Relaxed point defects in NiV2P2O10 (P21/c)

Each is one defect in a periodic cell, named by the atoms that it adds and removes. Nearby atoms may have rearranged, and its site needn't be the most stable one. Unless it was free, the lattice is the bulk crystal's, which may come from another functional.

One V vacancy (Ni8O80P16V15, net moment 3 μB), relaxed in r2SCAN+U:
119
Lattice="-0.0028 -7.2774 7.3584 -0.0028 7.2774 7.3584 -12.6681 0 14.695" pbc="T T T"
Ni -0.01 0.025 0.124
P -1.562 0.938 2.846
O -0.419 1.893 2.865
O -1.651 0.068 4.111
V -1.629 -1.55 5.07
O -1.455 -3.566 5.311
O -4.918 0.05 5.94
O -2.787 1.858 6.401
O -0.407 -5.453 6.549
P -1.621 -4.507 6.528
P -1.577 2.778 6.534
O -0.329 1.842 6.612
O -1.505 -1.076 6.653
Ni -6.306 0.023 7.463
Ni -0.007 0.086 7.54
O -1.691 -3.679 7.799
O -1.648 3.604 7.806
O -4.893 1.189 8.311
P -4.768 -2.736 8.39
O -3.55 -1.839 8.545
V -1.647 -2.003 8.696
V -1.613 5.268 8.759
O -1.442 0.009 8.999
O -1.405 7.248 8.976
O -4.964 -3.676 9.605
O -4.94 3.63 9.631
V -4.713 1.624 9.906
O -2.876 -5.535 10.044
O -2.853 1.808 10.102
P -7.914 0.904 10.216
P -1.613 0.923 10.237
O -6.734 1.882 10.245
O -1.443 -2.456 10.27
O -0.417 1.888 10.29
O -1.392 4.831 10.336
O -4.723 -0.058 10.793
Ni -6.344 -3.665 11.129
Ni -6.328 3.684 11.133
O -7.981 0.066 11.476
O -1.666 0.069 11.492
O -4.865 -4.764 12.006
O -5.982 -1.853 12.013
O -4.912 2.485 11.972
P -4.758 -0.897 12.063
P -4.745 6.391 12.072
O -3.528 -1.779 12.205
O -3.526 5.497 12.224
V -7.96 -1.608 12.387
V -1.625 -1.62 12.379
O -1.396 -3.612 12.646
O -7.763 -3.606 12.662
O -11.293 -0.012 13.287
O -4.96 0.032 13.287
V -4.675 -5.225 13.576
O -9.185 1.975 13.638
V -4.718 2.047 13.568
O -2.85 1.869 13.734
P -7.922 2.814 13.848
O -6.719 -5.483 13.912
P -7.914 -4.52 13.897
O -6.749 1.827 13.873
O -1.436 -1.165 13.957
O -7.796 -1.15 13.967
O -4.675 -3.555 14.494
O -4.72 3.721 14.467
Ni -6.356 0.021 14.81
O -8.003 3.618 15.127
O -7.971 -3.698 15.17
O -11.138 1.299 15.305
O -4.923 1.183 15.601
O -5.97 -1.777 15.708
O -6.002 5.492 15.7
P -11.084 -2.746 15.809
P -4.738 -2.719 15.762
O -9.835 -1.884 15.831
O -3.512 -1.836 15.93
V -7.96 -2.004 16.073
V -7.985 5.266 16.075
O -7.743 -0.02 16.346
O -11.202 3.822 17.004
O -11.223 -3.624 17.069
V -4.713 1.574 17.211
O -9.185 -5.502 17.485
P -7.976 0.97 17.537
O -9.14 1.843 17.521
O -7.829 4.802 17.647
O -7.819 -2.442 17.665
O -6.651 1.782 17.674
O -10.989 -0.179 18.116
O -4.694 -0.072 18.149
Ni -12.594 3.572 18.361
Ni -12.649 -3.636 18.593
O -7.964 0.005 18.836
O -11.256 -4.94 19.264
O -5.99 -1.817 19.391
P -11.108 -0.836 19.411
P -11.103 6.347 19.449
O -11.184 2.629 19.518
O -9.846 5.498 19.546
O -12.27 -1.848 19.576
O -9.798 -1.708 19.731
V -8.03 -1.516 19.712
O -7.738 -3.504 19.995
O -11.236 0.139 20.68
V -11.024 2.047 20.97
V -11.018 -5.217 21.247
O -9.188 1.881 21.155
O -7.758 -1.053 21.264
O -11.061 -3.521 21.798
O -11.05 3.623 21.911
O -12.325 -1.725 22.959
O -12.295 5.466 23.046
P -11.092 -2.643 23.131
O -9.836 -1.76 23.075
O -11.283 1.194 23.272
O -7.764 0 23.689
V -11.02 1.629 24.89
O -11.035 -0.078 25.499
O -12.305 -1.873 26.686
